Relaxed surfaces of CaScYO4 (Pnma)

Miller indices refer to the conventional cell with roughly a = 9.6 Å, b = 3.2 Å, c = 11.4 Å. A slab's termination, or an adsorbate's site, needn't be the most stable one. Unless it was free, the lattice is the bulk crystal's, which may come from another functional.

A (001) slab (4 Ca, 16 O, 4 Sc and 4 Y atoms), relaxed in r2SCAN:
28
Lattice="3.2586 0 0 0 9.369 0 0 0 25.7723" pbc="T T F"
O 0.815 4.492 7.885
O 2.444 7.198 8.153
Ca 0.815 2.457 8.529
O 2.444 0.766 8.664
Y 0.815 8.46 8.662
Sc 2.444 5.289 8.768
O 2.444 3.267 10.076
O 0.815 5.863 10.321
O 0.815 8.803 10.806
Y 2.444 0.995 11.225
Sc 0.815 4.094 11.434
Ca 2.444 7.064 11.669
O 0.815 2.16 12.256
O 2.444 4.666 12.542
O 2.444 9.35 13.231
O 0.815 6.845 13.517
Ca 2.444 2.38 14.103
Sc 0.815 8.778 14.339
Y 2.444 5.679 14.547
O 0.815 4.119 14.966
O 0.815 1.179 15.451
O 2.444 7.951 15.696
Sc 2.444 0.605 17.004
Y 0.815 3.775 17.111
O 2.444 5.45 17.108
Ca 0.815 7.142 17.244
O 2.444 2.514 17.62
O 0.815 9.177 17.887

A (100) slab (8 Ca, 32 O, 8 Sc and 8 Y atoms), relaxed in r2SCAN:
56
Lattice="3.2586 0 0 0 11.5078 0 0 0 34.121" pbc="T T F"
O 2.444 3.359 7.85
Ca 0.815 1.733 7.869
O 2.444 0.214 8.724
Y 0.815 4.466 9.037
O 0.815 6.619 9.179
Sc 0.815 10.39 9.538
O 2.444 9.296 9.994
O 0.815 2.36 10.059
Y 2.444 7.075 10.524
O 2.444 4.779 10.641
Sc 2.444 1.349 10.716
O 0.815 11.385 11.249
O 0.815 7.859 12.082
Ca 0.815 4.115 12.305
Ca 2.444 9.641 12.449
O 2.444 2.147 12.56
O 2.444 5.571 13.481
Y 0.815 1.298 13.881
Sc 0.815 6.995 13.988
O 0.815 10.55 14.009
O 2.444 8.134 14.638
O 0.815 3.397 14.673
Sc 2.444 4.482 15.311
O 2.444 0.96 15.438
Y 2.444 10.226 15.598
O 0.815 5.91 15.926
O 0.815 9.356 16.879
Ca 2.444 7.436 16.993
Ca 0.815 1.682 17.128
O 2.444 3.602 17.242
O 2.444 0.156 18.195
Y 0.815 4.472 18.523
O 0.815 6.714 18.683
Sc 0.815 10.236 18.81
O 2.444 9.151 19.448
O 0.815 2.38 19.483
Sc 2.444 1.241 20.133
O 2.444 4.796 20.112
Y 2.444 7.052 20.24
O 0.815 11.325 20.64
O 0.815 7.901 21.561
Ca 0.815 3.888 21.672
Ca 2.444 9.869 21.816
O 2.444 2.105 22.039
O 2.444 5.631 22.872
Sc 0.815 7.103 23.405
O 0.815 10.533 23.48
Y 0.815 1.321 23.597
O 0.815 3.542 24.127
O 2.444 8.114 24.062
Sc 2.444 4.636 24.583
O 2.444 0.866 24.942
Y 2.444 10.22 25.084
O 0.815 5.968 25.397
Ca 2.444 7.487 26.252
O 0.815 9.113 26.271
